Relaxed structures: Cd2InSbO6

One point defect at a time was put into Cd2InSbO6: Sb-on-Cd antisite (6-fold site); O interstitial; H interstitial. The perfect cell has 30 atoms. Its lattice was held, and the atoms relaxed.

A neutral Sb-on-Cd antisite (6-fold site) in Cd2InSbO6 (R3), 30-atom cell, relaxed in r2SCAN (VASP):
30
Lattice="-5.5607 0 0 2.7804 4.8158 0 0 0 -14.1065" pbc="T T T"
O 0.94 1.938 -13.646
O -1.571 3.033 -13.646
O 0.632 4.66 -13.646
In -2.78 1.605 -12.622
Cd 0 3.211 -11.783
O -3.819 0.273 -11.123
O -1.107 1.371 -11.123
O -3.414 3.171 -11.123
Sb 0 0 -10.244
Cd -2.78 1.605 -9.349
O 0.606 1.358 -8.782
O -1.907 3.612 -8.782
O 1.301 4.661 -8.782
In 0 3.211 -7.905
Sb 0 0 -7.092
O -3.294 0.035 -6.58
O -1.164 1.946 -6.58
O -3.884 2.835 -6.58
Sb -2.78 1.605 -5.485
Cd 0 3.211 -4.612
O -1.823 0.341 -4.275
O -4.354 1.408 -4.275
O -2.165 3.066 -4.275
In 0 0 -3.219
Cd -2.78 1.605 -2.281
O -0.605 1.625 -1.851
O 1.676 3.48 -1.851
O -1.071 4.527 -1.851
Sb 0 3.211 -0.813
Cd 0 0 -0.049

A neutral Sb-on-Cd antisite (6-fold site) in Cd2InSbO6 (R3), 30-atom cell, relaxed in PBEsol (VASP):
30
Lattice="-5.5578 0 0 2.7789 4.8132 0 0 0 -14.1301" pbc="T T T"
O 0.926 1.924 -13.651
O -1.576 3.05 -13.651
O 0.65 4.653 -13.651
In -2.779 1.604 -12.652
Cd 0 3.209 -11.812
O -3.799 0.267 -11.141
O -1.111 1.39 -11.141
O -3.427 3.156 -11.141
Sb 0 0 -10.266
Cd -2.779 1.604 -9.391
O 0.626 1.358 -8.796
O -1.916 3.593 -8.796
O 1.29 4.676 -8.796
In 0 3.209 -7.942
Sb 0 0 -7.09
O -3.304 0.019 -6.585
O -1.143 1.942 -6.585
O -3.89 2.852 -6.585
Sb -2.779 1.604 -5.494
Cd 0 3.209 -4.661
O -1.828 0.326 -4.275
O -4.362 1.42 -4.275
O -2.148 3.067 -4.275
In 0 0 -3.22
Cd -2.779 1.604 -2.299
O -0.623 1.61 -1.846
O 1.696 3.469 -1.846
O -1.073 4.547 -1.846
Sb 0 3.209 -0.813
Cd 0 0 -0.061

A neutral O interstitial in Cd2InSbO6 (R3), 30-atom cell, relaxed in r2SCAN (VASP):
31
Lattice="-5.5607 0 0 2.7804 4.8158 0 0 0 -14.1065" pbc="T T T"
O -4.317 2.008 -14.044
O 0.791 4.688 -13.784
O -1.331 3.024 -13.622
In -2.624 1.633 -12.777
O -4.346 0.655 -12.089
Cd 0.072 2.941 -11.775
O -3.426 3.153 -11.196
O -1.271 1.218 -11.125
O -1.169 4.68 -10.903
Sb 2.543 4.707 -10.058
Cd -2.935 1.563 -9.342
O 0.45 1.429 -9
O 0.99 4.557 -8.882
O -2.072 3.506 -8.764
In -0.165 3.141 -7.861
Cd 2.677 4.745 -6.857
O -3.481 0.002 -6.501
O -1.197 1.803 -6.55
O 1.569 2.864 -6.527
Sb -2.859 1.602 -5.512
Cd -0.044 3.235 -4.633
O -2.216 3.13 -4.377
O -1.882 0.384 -4.274
O -4.382 1.454 -4.236
In -0.022 0.053 -3.268
Cd -2.795 1.641 -2.3
O 1.676 3.549 -2.044
O -0.617 1.711 -1.92
O -1.082 4.537 -1.857
Sb 0.102 3.265 -0.915
Cd -5.404 0.031 -0.045

A neutral O interstitial in Cd2InSbO6 (R3), 30-atom cell, relaxed in PBEsol (VASP):
31
Lattice="-5.5578 0 0 2.7789 4.8132 0 0 0 -14.1301" pbc="T T T"
O -4.345 1.987 -14.047
O 0.8 4.663 -13.771
O -1.353 3.037 -13.648
In -2.626 1.626 -12.811
O -4.343 0.65 -12.105
Cd 0.075 2.935 -11.833
O -3.44 3.137 -11.209
O -1.271 1.242 -11.14
O -1.16 4.667 -10.929
Sb 2.539 4.706 -10.078
Cd -2.936 1.566 -9.395
O 0.469 1.422 -8.996
O 0.986 4.583 -8.875
O -2.079 3.489 -8.771
In -0.165 3.14 -7.887
Cd 2.674 4.746 -6.893
O -1.17 1.803 -6.543
O 1.565 2.884 -6.532
O -0.716 4.805 -6.508
Sb -2.858 1.601 -5.521
Cd -0.05 3.232 -4.682
O -2.201 3.12 -4.362
O -1.895 0.365 -4.267
O -4.384 1.477 -4.226
In -0.021 0.053 -3.282
Cd -2.786 1.644 -2.326
O 1.725 3.55 -2.003
O -0.626 1.7 -1.925
O -1.07 4.561 -1.864
Sb 0.1 3.264 -0.922
Cd -5.409 0.027 -0.063

A neutral H interstitial in Cd2InSbO6 (R3), 30-atom cell, relaxed in r2SCAN (VASP):
31
Lattice="-5.5607 0 0 2.7804 4.8158 0 0 0 -14.1065" pbc="T T T"
O 1.083 1.971 -13.798
O 0.658 4.692 -13.75
O -1.501 3.076 -13.731
In -2.672 1.64 -12.677
Cd 0.157 3.111 -11.884
O -0.853 1.198 -11.597
O -3.28 3.173 -11.264
O -3.75 0.182 -11.205
H -3.081 0.144 -10.459
Sb -0.091 0.009 -10.254
O 0.909 4.702 -9.312
O 0.485 1.544 -9.092
O -1.973 3.709 -8.868
Cd -2.898 1.756 -8.708
In -0.057 3.292 -7.977
Cd 0.001 0.079 -6.891
O -1.176 1.919 -6.676
O 1.698 2.964 -6.663
O -3.364 0.151 -6.643
Sb -2.785 1.692 -5.508
Cd 0.015 3.307 -4.686
O -2.147 3.198 -4.382
O -1.807 0.43 -4.312
O -4.37 1.499 -4.32
In 0.019 0.071 -3.238
Cd -2.76 1.65 -2.284
O -0.587 1.666 -1.885
O 1.705 3.524 -1.938
O -1.029 4.556 -1.932
Sb 0.047 3.256 -0.892
Cd -5.519 0.048 -0.007

A neutral H interstitial in Cd2InSbO6 (R3), 30-atom cell, relaxed in PBEsol (VASP):
31
Lattice="-5.5578 0 0 2.7789 4.8132 0 0 0 -14.1301" pbc="T T T"
O 1.079 1.953 -13.822
O 0.678 4.678 -13.752
O -1.508 3.086 -13.74
In -2.673 1.633 -12.698
Cd 0.159 3.114 -11.932
O -0.847 1.214 -11.616
O -3.298 3.14 -11.263
O -3.728 0.167 -11.213
H -3.037 0.119 -10.447
Sb -0.081 0.003 -10.284
O 0.884 4.707 -9.348
O 0.489 1.52 -9.066
O -1.984 3.688 -8.869
Cd -2.904 1.751 -8.716
In -0.056 3.295 -8.002
Cd 0.002 0.092 -6.94
O -3.374 0.159 -6.668
O -1.162 1.921 -6.685
O 1.689 2.997 -6.663
Sb -2.784 1.701 -5.514
Cd 0.017 3.311 -4.746
O -2.122 3.198 -4.372
O -1.823 0.419 -4.307
O -4.375 1.522 -4.313
In 0.016 0.076 -3.252
Cd -2.765 1.654 -2.305
O -0.609 1.654 -1.885
O 1.72 3.523 -1.938
O -1.039 4.579 -1.923
Sb 0.044 3.254 -0.897
Cd -5.515 0.046 -0.039
